Relaxed structures: Ra3Mg2Sb4

In Ra3Mg2Sb4, one Sb atom in 16 (3-fold site) was replaced by Sn or Bi. All runs used one cell of 36 atoms, in which the atoms and the lattice relaxed.

Ra3Mg2Sb4 (C2/m), relaxed in r2SCAN:
{"group": "C2/m", "cell": {"a": 18.646, "b": 4.959, "c": 8.014, "beta": 112.74}, "sites": [["Mg", "4i", 0.1775, 0.5, 0.9726], ["Ra", "2a", 0, 0, 0], ["Ra", "4i", 0.1405, 0, 0.5706], ["Sb", "4i", 0.014, 0.5, 0.6886], ["Sb", "4i", 0.207, 0, 0.1824]]}

Ra3Mg2Sb4 (C2/m), relaxed in PBEsol:
{"group": "C2/m", "cell": {"a": 18.331, "b": 4.9, "c": 7.883, "beta": 112.43}, "sites": [["Mg", "4i", 0.1761, 0.5, 0.9737], ["Ra", "2a", 0, 0, 0], ["Ra", "4i", 0.1407, 0, 0.5746], ["Sb", "4i", 0.0118, 0.5, 0.6889], ["Sb", "4i", 0.2072, 0, 0.1871]]}

Ra3Mg2Sb4 (C2/m), relaxed in r2SCAN0:
{"group": "C2/m", "cell": {"a": 18.604, "b": 4.953, "c": 7.971, "beta": 112.78}, "sites": [["Mg", "4i", 0.1778, 0.5, 0.9724], ["Ra", "2a", 0, 0, 0], ["Ra", "4i", 0.1401, 0, 0.5707], ["Sb", "4i", 0.0142, 0.5, 0.6873], ["Sb", "4i", 0.2069, 0, 0.1818]]}

Ra3Mg2Sb4 (C2/m), relaxed in HSE06:
{"group": "C2/m", "cell": {"a": 18.586, "b": 4.961, "c": 7.97, "beta": 112.75}, "sites": [["Mg", "4i", 0.1775, 0.5, 0.9725], ["Ra", "2a", 0, 0, 0], ["Ra", "4i", 0.14, 0, 0.5731], ["Sb", "4i", 0.0138, 0.5, 0.6879], ["Sb", "4i", 0.2067, 0, 0.1831]]}

Sn substituting for Sb (3-fold site) in Ra3Mg2Sb4 (C2/m), 1 in 16, relaxed in r2SCAN:
36
Lattice="-3.0855 -4.9246 7.4338 -3.0855 4.9246 7.4338 -15.6659 4.9246 -7.382" pbc="T T T"
Ra -14.777 4.925 -3.133
Sb -17.503 2.45 -2.283
Sb -17.503 7.399 -2.283
Sb -12.678 2.466 -1.311
Mg -15.336 2.426 -0.132
Mg -15.336 7.424 -0.132
Ra -9.382 2.46 0.013
Ra -18.738 0 0.061
Ra -18.735 4.925 0.059
Mg -12.804 4.925 0.234
Mg -12.846 0 0.285
Sn -15.469 0 1.442
Sb -6.064 2.463 1.354
Sb -15.438 4.925 1.381
Sb -10.611 4.925 2.349
Sb -10.581 0 2.355
Ra -3.983 0 3.198
Ra -13.388 2.45 3.222
Ra -13.388 7.399 3.222
Ra -8.457 -2.464 4.244
Ra -8.457 2.464 4.244
Ra -17.857 4.925 4.319
Sb -11.195 0 5.13
Sb -11.207 4.925 5.127
Sb -6.386 0 6.08
Sb -15.763 2.459 6.123
Sb -6.398 4.925 6.084
Mg -9.024 0 7.23
Mg -9.031 4.925 7.229
Ra -12.467 2.465 7.446
Mg -6.505 -2.461 7.645
Mg -6.505 2.461 7.645
Sb -9.15 2.461 8.787
Sb -4.347 -2.458 9.742
Sb -4.347 2.458 9.742
Ra -7.074 0 10.641

Sn substituting for Sb (3-fold site) in Ra3Mg2Sb4 (C2/m), 1 in 16, relaxed in PBEsol:
36
Lattice="-3.0194 -4.8724 7.3132 -3.0194 4.8724 7.3132 -15.4201 4.8724 -7.2995" pbc="T T T"
Ra -15.416 4.872 -7.289
Ra -14.559 4.872 -3.083
Sb -17.252 2.418 -2.271
Sb -17.252 7.327 -2.271
Sb -12.461 2.439 -1.351
Mg -15.108 2.403 -0.158
Mg -15.108 7.341 -0.158
Ra -9.223 2.436 -0.007
Ra -18.428 4.872 0.02
Mg -12.605 0 0.244
Mg -12.564 4.872 0.202
Sn -15.221 0 1.43
Sb -5.971 2.437 1.355
Sb -15.191 4.872 1.365
Sb -10.369 0 2.284
Sb -10.389 4.872 2.282
Ra -3.897 0 3.115
Ra -13.135 2.429 3.121
Ra -13.135 7.316 3.121
Ra -8.324 -2.438 4.189
Ra -8.324 2.438 4.189
Ra -17.569 4.872 4.244
Sb -11.038 0 5.03
Sb -11.052 4.872 5.031
Sb -6.256 0 5.937
Sb -6.268 4.872 5.94
Sb -15.481 2.434 5.962
Mg -8.884 0 7.106
Mg -8.892 4.872 7.106
Ra -12.243 2.436 7.306
Mg -6.354 -2.436 7.506
Mg -6.354 2.436 7.506
Sb -8.991 2.436 8.668
Sb -4.212 -2.433 9.584
Sb -4.212 2.433 9.584
Ra -6.921 0 10.432

Sn substituting for Sb (3-fold site) in Ra3Mg2Sb4 (C2/m), 1 in 16, relaxed in HSE06:
36
Lattice="-3.0737 -4.9162 7.4068 -3.0737 4.9162 7.4068 -15.6125 4.9162 -7.358" pbc="T T T"
Ra -14.723 4.916 -3.12
Sb -17.444 2.453 -2.286
Sb -17.444 7.379 -2.286
Sb -12.619 2.464 -1.314
Mg -15.275 2.423 -0.148
Mg -15.275 7.409 -0.148
Ra -9.35 2.457 0.015
Ra -18.675 0 0.053
Ra -18.672 4.916 0.056
Mg -12.762 4.916 0.239
Mg -12.807 0 0.287
Sn -15.432 0 1.447
Sb -6.052 2.459 1.355
Sb -15.397 4.916 1.384
Sb -10.572 4.916 2.345
Sb -10.54 0 2.353
Ra -3.967 0 3.171
Ra -13.325 2.444 3.204
Ra -13.325 7.388 3.204
Ra -8.444 -2.459 4.24
Ra -8.444 2.459 4.24
Ra -17.799 4.916 4.311
Sb -11.159 0 5.109
Sb -11.176 4.916 5.105
Sb -6.355 0 6.051
Sb -15.692 2.452 6.093
Sb -6.367 4.916 6.056
Mg -8.993 0 7.2
Mg -9.002 4.916 7.2
Ra -12.424 2.46 7.422
Mg -6.482 -2.456 7.617
Mg -6.482 2.456 7.617
Sb -9.125 2.457 8.761
Sb -4.325 -2.452 9.711
Sb -4.325 2.452 9.711
Ra -7.043 0 10.586

Bi substituting for Sb (3-fold site) in Ra3Mg2Sb4 (C2/m), 1 in 16, relaxed in r2SCAN:
36
Lattice="-3.0752 -4.9632 7.4033 -3.0752 4.9632 7.4033 -15.5909 4.9632 -7.3425" pbc="T T T"
Ra -14.756 4.963 -3.101
Sb -17.453 2.478 -2.25
Sb -17.453 7.449 -2.25
Sb -12.632 2.483 -1.311
Mg -15.267 2.501 -0.167
Mg -15.267 7.425 -0.167
Ra -9.33 2.483 0.028
Mg -12.708 0 0.24
Mg -12.721 4.963 0.24
Bi -15.389 0 1.445
Sb -6.03 2.482 1.365
Sb -15.357 4.963 1.392
Sb -10.539 0 2.34
Sb -10.543 4.963 2.341
Ra -3.949 0 3.185
Ra -13.258 2.494 3.218
Ra -13.258 7.432 3.218
Ra -8.46 -2.48 4.248
Ra -8.46 2.48 4.248
Ra -17.8 4.963 4.281
Sb -11.183 0 5.12
Sb -11.181 4.963 5.123
Sb -6.378 0 6.069
Sb -15.707 2.481 6.093
Sb -6.387 4.963 6.063
Mg -9.012 0 7.216
Mg -9.014 4.963 7.219
Ra -3.076 0 7.408
Ra -12.405 2.48 7.431
Ra -3.102 4.963 7.395
Mg -6.473 -2.482 7.618
Mg -6.473 2.482 7.618
Sb -9.105 2.481 8.768
Sb -4.301 -2.482 9.713
Sb -4.301 2.482 9.713
Ra -7.022 0 10.583

Bi substituting for Sb (3-fold site) in Ra3Mg2Sb4 (C2/m), 1 in 16, relaxed in PBEsol:
36
Lattice="-3.0061 -4.9098 7.2889 -3.0061 4.9098 7.2889 -15.3508 4.9098 -7.2747" pbc="T T T"
Ra -14.527 4.91 -3.069
Sb -17.208 2.452 -2.254
Sb -17.208 7.368 -2.254
Sb -12.415 2.457 -1.359
Mg -15.041 2.478 -0.193
Mg -15.041 7.342 -0.193
Ra -9.175 2.456 0.005
Mg -12.467 0 0.191
Mg -12.484 4.91 0.197
Bi -15.141 0 1.418
Sb -5.938 2.456 1.366
Sb -15.111 4.91 1.373
Sb -10.319 0 2.272
Sb -10.323 4.91 2.274
Ra -3.865 0 3.103
Ra -13.017 2.468 3.114
Ra -13.017 7.352 3.114
Ra -8.322 -2.453 4.193
Ra -8.322 2.453 4.193
Ra -17.507 4.91 4.205
Sb -11.026 0 5.027
Sb -11.022 4.91 5.03
Sb -6.246 0 5.931
Sb -15.421 2.452 5.929
Sb -6.257 4.91 5.925
Mg -8.872 0 7.101
Mg -8.874 4.91 7.104
Ra -3.007 0 7.293
Ra -12.181 2.454 7.294
Ra -3.035 4.91 7.279
Mg -6.322 -2.455 7.482
Mg -6.322 2.455 7.482
Sb -8.944 2.454 8.655
Sb -4.167 -2.456 9.557
Sb -4.167 2.456 9.557
Ra -6.87 0 10.388

Bi substituting for Sb (3-fold site) in Ra3Mg2Sb4 (C2/m), 1 in 16, relaxed in r2SCAN0:
36
Lattice="-3.0701 -4.9595 7.3654 -3.0701 4.9595 7.3654 -15.563 4.9595 -7.3039" pbc="T T T"
Ra -14.734 4.96 -3.086
Sb -17.414 2.476 -2.243
Sb -17.414 7.443 -2.243
Sb -12.607 2.48 -1.299
Mg -15.232 2.497 -0.164
Mg -15.232 7.422 -0.164
Ra -9.314 2.481 0.028
Mg -12.698 0 0.241
Mg -12.708 4.96 0.24
Bi -15.36 0 1.433
Sb -6.022 2.48 1.355
Sb -15.333 4.96 1.382
Sb -10.528 0 2.333
Sb -10.533 4.96 2.334
Ra -3.934 0 3.168
Ra -13.229 2.491 3.201
Ra -13.229 7.428 3.201
Ra -8.454 -2.478 4.228
Ra -8.454 2.478 4.228
Ra -17.777 4.96 4.261
Sb -11.158 0 5.089
Sb -11.156 4.96 5.093
Sb -6.364 0 6.041
Sb -6.373 4.96 6.036
Sb -15.678 2.48 6.066
Mg -8.988 0 7.179
Mg -8.99 4.96 7.181
Ra -3.07 0 7.369
Ra -12.384 2.478 7.394
Ra -3.094 4.96 7.358
Mg -6.471 -2.48 7.58
Mg -6.471 2.48 7.58
Sb -9.092 2.479 8.72
Sb -4.301 -2.48 9.669
Sb -4.301 2.48 9.669
Ra -7.002 0 10.529

Bi substituting for Sb (3-fold site) in Ra3Mg2Sb4 (C2/m), 1 in 16, relaxed in HSE06:
36
Lattice="-3.0645 -4.9642 7.3662 -3.0645 4.9642 7.3662 -15.5545 4.9642 -7.3129" pbc="T T T"
Ra -14.737 4.964 -3.077
Sb -17.411 2.477 -2.249
Sb -17.411 7.451 -2.249
Sb -12.592 2.483 -1.315
Mg -15.225 2.5 -0.171
Mg -15.225 7.428 -0.171
Ra -9.307 2.484 0.024
Mg -12.682 0 0.235
Mg -12.693 4.964 0.234
Bi -15.356 0 1.439
Sb -6.023 2.483 1.361
Sb -15.326 4.964 1.385
Sb -10.51 0 2.326
Sb -10.514 4.964 2.327
Ra -3.921 0 3.154
Ra -13.207 2.494 3.183
Ra -13.207 7.434 3.183
Ra -8.454 -2.48 4.239
Ra -8.454 2.48 4.239
Ra -17.771 4.964 4.268
Sb -11.155 0 5.088
Sb -11.154 4.964 5.092
Sb -6.351 0 6.031
Sb -6.36 4.964 6.025
Sb -15.657 2.482 6.051
Mg -8.983 0 7.177
Mg -8.985 4.964 7.18
Ra -3.065 0 7.37
Ra -12.371 2.48 7.39
Ra -3.091 4.964 7.358
Mg -6.458 -2.482 7.579
Mg -6.458 2.482 7.579
Sb -9.087 2.482 8.728
Sb -4.285 -2.483 9.667
Sb -4.285 2.483 9.667
Ra -6.983 0 10.515
